Relaxed structures: Zn0.5Cd0.5Se/MgS0.375Se0.625 on Zn0.625Cd0.375Se(001)

Each layer is strained to the substrate's lattice, and an alloy is one quasirandom cell.

A superlattice of the two layers (Cd12Mg24S11Se37Zn12), relaxed in r2SCAN:
96
Lattice="8.235 0 0 0 8.235 0 0 0 35.3273" pbc="T T T"
Cd 4.064 0.017 0.736
Zn 0.038 0.082 0.726
Cd 0.046 4.06 0.749
Cd 4.064 4.101 0.722
Se 6.285 0.114 2.171
Se 1.935 0.011 2.303
Se 6.165 4.022 2.307
Se 2.064 4.123 2.44
Zn 2.029 2.027 3.741
Zn 6.208 2.026 3.709
Zn 2.02 6.222 3.74
Cd 6.226 6.229 3.742
Se 4.123 1.942 5.044
Se 8.232 2.06 5.155
Se 4.004 6.291 5.166
Se 0.124 6.177 5.292
Zn 0.034 0.041 6.592
Zn 4.081 0.039 6.592
Zn 0.033 4.077 6.604
Cd 4.069 4.075 6.602
Se 6.177 0.007 7.89
Se 2.055 0.123 8.019
Se 6.288 4.123 8.024
Se 1.931 4.008 8.156
Zn 2.023 2.02 9.589
Cd 6.233 2.016 9.601
Cd 2.014 6.229 9.59
Cd 6.233 6.233 9.596
Se 4.009 2.052 11.013
Se 0.127 1.921 11.164
Se 4.124 6.176 11.155
Se 0.004 6.299 11.306
Cd 4.079 0.045 12.727
Cd 0.035 4.065 12.705
Cd 4.071 4.064 12.715
Zn 0.036 0.036 12.759
Se 6.276 0.128 14.195
Se 1.959 0.003 14.304
Se 6.173 3.994 14.29
Se 2.051 4.117 14.399
Zn 2.033 2.035 15.715
Zn 6.204 2.034 15.749
Zn 2.032 6.201 15.718
Cd 6.19 6.205 15.72
Se 0.017 2.049 17.146
Se 4.102 2.029 17.078
Se 0.115 6.182 17.238
Se 3.994 6.194 17.191
Mg 4.032 4.077 18.627
Mg 0.084 0.021 18.71
Mg 4.033 0.032 18.671
Mg 0.082 4.092 18.694
S 2.074 0.029 20.148
Se 6.162 0.016 20.094
S 2.08 4.083 20.127
Se 6.154 4.097 20.073
Mg 2.066 2.062 21.548
Mg 2.118 6.169 21.462
Mg 6.172 2.062 21.619
Mg 6.117 6.169 21.559
S 0.017 2.058 22.94
S 4.102 2.058 22.945
S 4.094 6.173 22.936
Se 0.024 6.173 22.951
Mg 4.112 4.117 24.306
Mg 4.112 8.233 24.306
Mg 0.005 0.069 24.383
Mg 0.004 4.044 24.383
Se 2.086 0.022 25.859
Se 6.15 0.022 25.862
Se 2.085 4.093 25.854
Se 6.151 4.092 25.857
Mg 2.067 6.172 27.329
Mg 2.134 2.061 27.4
Mg 6.102 2.061 27.425
Mg 6.17 6.172 27.351
Se 0.016 2.063 28.842
Se 0.015 6.169 28.846
S 4.102 2.068 28.867
Se 4.105 6.161 28.868
Mg 0.06 0 30.349
Mg 4.059 0.064 30.291
Mg 4.064 4.047 30.336
Mg 0.063 4.114 30.367
S 2.078 0.015 31.742
Se 6.159 0.02 31.755
S 2.066 4.098 31.786
Se 6.18 4.092 31.806
Mg 2.115 6.193 33.109
Mg 2.047 2.035 33.161
Mg 6.123 6.195 33.248
Mg 6.197 2.032 33.321
S 4.072 2.057 34.534
S 0.056 1.954 34.623
S 4.078 6.178 34.568
Se 0.041 6.288 34.641
